Relaxed structures from a DFT study of the aqueous cleavage of the Si-N bond of Si(NH2)F2-N(SiH3)2 (a cluster model of silicon nitride) by OH⁻; 3 further explicit waters

They can include metastable forms and fragments. Learned potentials proposed many of the starting structures.

The reactants' complex (2 F, 15 H, 2 N, 4 O and 3 Si atoms, charge -1, singlet), relaxed in B3LYP-D4 in a continuum of water:
26
pbc="F F F"
N -0.65 2.537 -0.1
Si -1.675 1.254 -0.406
F -2.927 1.821 -1.25
F -2.429 0.643 0.892
N -0.886 -0.026 -1.199
Si 0.547 0.318 -2.168
Si -1.522 -1.663 -1.276
O 2.346 -2.062 0.181
O 1.41 -0.482 2.041
O 1.831 1.98 1.379
O -0.99 -1.449 2.467
H 0.232 2.405 0.417
H -1.004 3.489 -0.034
H 1.678 0.783 -1.34
H 0.906 -0.961 -2.827
H 0.248 1.335 -3.204
H -2.794 -1.715 -0.523
H -0.553 -2.628 -0.705
H -1.772 -2.039 -2.689
H 1.974 -1.452 0.906
H 1.916 -0.657 2.848
H -0.067 -1.059 2.304
H 2.526 1.953 0.706
H 1.681 1 1.642
H -1.6 -0.791 2.102
H 1.575 -2.532 -0.167

The products' complex (2 F, 15 H, 2 N, 4 O and 3 Si atoms, charge -1, singlet), relaxed in B3LYP-D4 in a continuum of water:
26
pbc="F F F"
N -0.56 -1.716 -1.456
Si 0.966 -1.83 -0.618
F 0.18 -2.207 0.848
F 1.792 -1.397 -2.123
N -0.495 1.041 1.506
Si -1.758 0.08 2.203
Si -0.008 2.638 1.964
O 1.85 -3.254 -0.521
O 1.153 1.237 -2.889
O 1.615 -0.46 0.125
O -1.244 1.015 -1.407
H -0.552 -1.87 -2.462
H -1.353 -2.197 -1.036
H -1.277 -0.854 3.254
H -2.466 -0.711 1.169
H -2.721 1.022 2.831
H 0.755 3.25 0.847
H 0.859 2.676 3.175
H -1.221 3.443 2.247
H 2.465 -3.372 -1.259
H -1.088 1.234 -0.466
H 0.317 1.29 -2.374
H 2.136 0.101 -0.466
H 0.268 0.49 1.075
H -1.065 0.033 -1.432
H 1.45 0.319 -2.734

An intermediate (2 F, 15 H, 2 N, 4 O and 3 Si atoms, charge -1, singlet), relaxed in B3LYP-D4 in a continuum of water:
26
pbc="F F F"
N -1.115 1.077 0.731
Si 0.052 -0.152 0.318
F -0.987 -0.644 -1.028
F 1.099 0.386 1.572
N -0.004 -1.785 0.974
Si 1.069 -2.198 2.277
Si -1.139 -2.928 0.322
O 2.226 2.773 -0.893
O -1.414 1.419 -2.904
O 1.28 0.206 -0.794
O -0.557 3.281 -0.961
H -1.08 1.44 1.681
H -2.082 0.913 0.457
H 2.496 -1.947 1.954
H 0.75 -1.518 3.559
H 0.942 -3.659 2.528
H -2.535 -2.423 0.327
H -0.81 -3.396 -1.048
H -1.123 -4.133 1.195
H 2.715 2.873 -1.723
H -1.337 0.631 -2.333
H -0.761 2.554 -0.311
H 1.966 1.819 -0.861
H 1.04 -0.007 -1.707
H -1.116 2.15 -2.318
H 0.423 3.266 -1.01

An intermediate (2 F, 15 H, 2 N, 4 O and 3 Si atoms, charge -1, singlet), relaxed in B3LYP-D4 in a continuum of water:
26
pbc="F F F"
N -0.095 1.741 1.304
Si -0.085 -0.107 0.505
F 0.739 -0.598 1.948
F -0.937 0.607 -0.806
N 1.54 0.323 -0.284
Si 2.989 0.054 0.601
Si 1.529 0.993 -1.867
O -0.11 -1.726 -0.176
O -1.634 -0.375 1.3
O -3.93 -0.79 0.027
O -2.307 -2.462 -1.596
H 0.074 2.46 0.597
H -0.99 1.957 1.749
H 3.091 0.856 1.853
H 4.156 0.458 -0.234
H 3.225 -1.369 0.971
H 2.932 1.169 -2.338
H 0.859 0.136 -2.882
H 0.902 2.343 -1.95
H 0.7 -1.894 -0.675
H 0.629 1.848 2.018
H -3.073 -0.595 0.507
H -1.48 -2.205 -1.11
H -4.178 0.045 -0.396
H -2.994 -1.925 -1.147
H -1.55 -0.943 2.077

An intermediate (2 F, 15 H, 2 N, 4 O and 3 Si atoms, charge -1, singlet), relaxed in B3LYP-D4 in a continuum of water:
26
pbc="F F F"
N 0.795 -0.93 -0.588
Si -1.104 -0.365 -0.665
F -2.766 -0.012 -0.892
F -1.283 -1.682 -1.646
N -1.332 -0.587 1.058
Si -0.536 -1.751 2.073
Si -2.591 0.366 1.808
O -0.679 1.086 -1.297
O 2.199 -0.011 -3.104
O 1.745 1.934 -1.448
O 2.308 1.144 0.955
H 1.234 -0.791 -1.513
H 0.932 -1.918 -0.361
H -1.462 -2.17 3.153
H -0.16 -2.95 1.282
H 0.701 -1.221 2.705
H -2.268 0.446 3.259
H -3.946 -0.23 1.699
H -2.619 1.748 1.277
H 1.796 2.863 -1.713
H 2.056 0.824 -2.542
H 2.117 1.563 0.048
H 1.357 -0.368 0.073
H 1.559 0.058 -3.827
H 0.289 1.42 -1.35
H 1.658 1.533 1.558

An intermediate (2 F, 15 H, 2 N, 4 O and 3 Si atoms, charge -1, singlet), relaxed in B3LYP-D4 in a continuum of water:
26
pbc="F F F"
N -0.531 0.07 2.043
Si -1.284 0.759 0.393
F -2.647 1.249 1.298
F -0.533 2.266 0.769
N 0.503 0.284 -0.486
Si 1.741 1.563 -0.31
Si 0.331 -0.278 -2.171
O -1.869 1.337 -1.124
O -1.884 -0.839 0.109
O -0.326 -3.142 0.141
O 1.533 -1.588 1.169
H -1.23 -0.494 2.532
H -0.269 0.829 2.676
H 2.064 1.776 1.113
H 1.348 2.801 -1.009
H 2.965 1.046 -0.982
H 0.42 0.892 -3.073
H -0.903 -1.041 -2.414
H 1.493 -1.161 -2.446
H -1.696 2.277 -1.266
H 0.311 -0.535 1.906
H -2.477 -0.875 -0.652
H -0.966 -2.396 0.091
H 0.926 -0.531 0.085
H 2.498 -1.588 1.095
H 0.481 -2.679 0.514

An intermediate (2 F, 15 H, 2 N, 4 O and 3 Si atoms, charge -1, singlet), relaxed in B3LYP-D4 in a continuum of water:
26
pbc="F F F"
N -2.029 -0.833 -0.365
Si -0.132 -0.9 0.463
F -0.766 -2.259 1.17
F 1.313 -1.18 1.36
N -0.416 0.615 1.304
Si -1.159 2.009 0.586
Si 0.313 0.827 2.872
O 0.513 -0.953 -1.001
O -0.562 -0.137 -3.254
O 2.253 -2.834 -1.624
O 2.363 0.968 -1.262
H -2.166 -0.116 -1.082
H -2.186 -1.727 -0.839
H -2.593 2.154 0.959
H -1.089 1.924 -0.894
H -0.452 3.237 1.025
H 0.118 -0.356 3.742
H -0.386 1.974 3.517
H 1.756 1.176 2.835
H -2.782 -0.735 0.322
H -0.168 -0.45 -2.381
H 1.604 -2.113 -1.363
H -0.86 0.766 -3.071
H 3.126 -2.432 -1.507
H 2.701 1.134 -0.37
H 1.685 0.242 -1.142
